Relaxed structures: Pnma ThSe2(001) on Pnma ThS2(001)

1 cell of ThSe2(001) on 1 of ThS2(001), with [010] along [010]; the film is strained by −3.3% and −4.5% in the plane and +3.4% along its normal. The learned potential PET-MAD placed the film on the substrate, for up to three pairs of terminations. DFT then relaxed up to 6 Å on each side of the interface, with the rest of the substrate held and the rest of the film rigid, and the same atoms of each slab alone.

The interface (24 S, 20 Se and 22 Th atoms), relaxed in r2SCAN+rVV10:
66
Lattice="4.2853 0 0 0 7.2693 0 0 0 64" pbc="T T F"
S 1.069 3.367 7.475
S 3.211 6.24 8.197
Th 3.209 1.849 8.323
S 1.07 0.915 9.782
Th 1.063 5.428 9.875
S 3.211 3.477 10.525
S 3.213 7.063 11.961
Th 1.071 1.782 12.408
S 1.071 4.651 12.739
S 3.214 2.619 13.946
Th 3.214 5.446 14.364
S 1.071 0.209 14.77
S 1.071 3.844 16.227
Th 3.214 1.812 16.633
S 3.214 6.253 17.051
S 1.071 1.016 18.259
Th 1.071 5.458 18.677
S 3.214 3.425 19.082
S 3.214 7.06 20.539
Th 1.071 1.823 20.945
S 1.071 4.651 21.363
S 3.214 2.619 22.571
Th 3.214 5.446 22.989
S 1.071 0.209 23.395
S 1.071 3.844 24.851
Th 3.214 1.812 25.257
S 3.214 6.253 25.675
S 1.071 1.016 26.883
Th 1.071 5.453 27.289
S 3.214 3.426 27.698
S 3.215 7.058 29.156
Th 1.072 1.813 29.577
S 1.072 4.64 29.971
S 3.215 2.601 31.195
Th 3.215 5.438 31.58
S 1.072 0.192 32.041
Se 1.072 3.842 33.54
Th 3.214 1.774 33.895
Se 3.215 6.196 34.411
Se 1.072 1.077 35.759
Th 1.072 5.484 36.256
Se 3.215 3.43 36.665
Se 3.214 7.075 38.199
Th 1.071 1.846 38.623
Se 1.073 4.724 39.102
Se 3.212 2.583 40.458
Th 3.215 5.462 40.942
Se 1.071 0.237 41.356
Se 1.073 3.874 42.898
Th 3.215 1.827 43.316
Se 3.214 6.221 43.799
Se 1.074 1.093 45.155
Th 1.072 5.48 45.635
Se 3.216 3.438 46.058
Se 3.215 7.07 47.593
Th 1.071 1.846 48.016
Se 1.073 4.724 48.495
Se 3.212 2.583 49.851
Th 3.215 5.462 50.335
Se 1.071 0.253 50.751
Se 1.072 3.862 52.368
Th 3.214 1.773 52.746
Se 3.213 6.247 53.139
Se 1.075 1.385 54.81
Th 1.069 5.691 55.023
Se 3.212 4.816 56.594

The strained slab of Pnma ThSe2(001) alone (20 Se and 10 Th atoms), relaxed in r2SCAN+rVV10:
30
Lattice="4.2853 0 0 0 7.2693 0 0 0 38.4" pbc="T T F"
Se 1.07 2.623 7.274
Th 3.213 1.642 8.75
Se 3.213 5.941 8.961
Se 1.07 1.011 10.581
Th 1.07 5.504 10.981
Se 3.213 3.402 11.368
Se 3.211 7.023 12.968
Th 1.067 1.812 13.383
Se 1.07 4.69 13.862
Se 3.209 2.549 15.218
Th 3.212 5.428 15.702
Se 1.069 0.203 16.117
Se 1.069 3.84 17.658
Th 3.212 1.793 18.077
Se 3.211 6.187 18.559
Se 1.071 1.059 19.916
Th 1.069 5.446 20.395
Se 3.213 3.404 20.818
Se 3.212 7.036 22.353
Th 1.067 1.812 22.776
Se 1.07 4.69 23.255
Se 3.209 2.549 24.611
Th 3.212 5.428 25.096
Se 1.068 0.219 25.511
Se 1.069 3.828 27.129
Th 3.211 1.739 27.506
Se 3.21 6.213 27.899
Se 1.072 1.351 29.57
Th 1.067 5.657 29.783
Se 3.209 4.782 31.354
